Relaxed crystal structures

CsAuBr4 (C2/c), relaxed in r2SCAN+rVV10:
{"group": "C2/c", "cell": {"a": 13.082, "b": 6.317, "c": 10.392, "beta": 100.97}, "sites": [["Cs", "4e", 0, 0.2356, 0.25], ["Au", "4c", 0.25, 0.25, 0], ["Br", "8f", 0.0617, 0.2618, 0.9243], ["Br", "8f", 0.2283, 0.044, 0.6478]]}

CsAuCl4 (C2/c), relaxed in r2SCAN+rVV10:
{"group": "C2/c", "cell": {"a": 13.455, "b": 6.172, "c": 9.151, "beta": 108.05}, "sites": [["Cs", "4e", 0, 0.1588, 0.25], ["Au", "4c", 0.25, 0.25, 0], ["Cl", "8f", 0.0777, 0.3462, 0.9415], ["Cl", "8f", 0.2178, 0.0506, 0.6287]]}

CsBrCl (I4/mmm), relaxed in r2SCAN+rVV10:
{"group": "I4/mmm", "cell": {"a": 4.718, "c": 21.381}, "sites": [["Br", "4e", 0, 0, 0.0573], ["Cl", "4e", 0, 0, 0.1892], ["Cs", "4e", 0, 0, 0.3487]]}

CsICl (I4/mmm), relaxed in r2SCAN+rVV10:
{"group": "I4/mmm", "cell": {"a": 6.683, "c": 14.46}, "sites": [["Cs", "4d", 0, 0.5, 0.25], ["I", "4e", 0, 0, 0.0969], ["Cl", "4e", 0, 0, 0.3043]]}

CsIBr (I4/mmm), relaxed in r2SCAN+rVV10:
{"group": "I4/mmm", "cell": {"a": 4.907, "c": 23.441}, "sites": [["I", "4e", 0, 0, 0.0603], ["Br", "4e", 0, 0, 0.193], ["Cs", "4e", 0, 0, 0.3457]]}

CsKI2Cl2 (I4mm), relaxed in r2SCAN+rVV10:
{"group": "I4mm", "cell": {"a": 4.576, "c": 23.053}, "sites": [["I", "2a", 0, 0, 0.0609], ["I", "2a", 0, 0, 0.9403], ["Cl", "2a", 0, 0, 0.2001], ["Cl", "2a", 0, 0, 0.8148], ["K", "2a", 0, 0, 0.331], ["Cs", "2a", 0, 0, 0.6618]]}

Cs2NaBiI6 (Fm-3m), relaxed in r2SCAN+rVV10:
{"group": "Fm-3m", "cell": {"a": 12.206}, "sites": [["Cs", "8c", 0.25, 0.25, 0.25], ["Bi", "4a", 0, 0, 0], ["Na", "4b", 0.5, 0.5, 0.5], ["I", "24e", 0.2493, 0, 0]]}

CsICl (I4/mmm), relaxed in r2SCAN:
{"group": "I4/mmm", "cell": {"a": 4.87, "c": 23.364}, "sites": [["I", "4e", 0, 0, 0.0597], ["Cl", "4e", 0, 0, 0.1894], ["Cs", "4e", 0, 0, 0.3373]]}
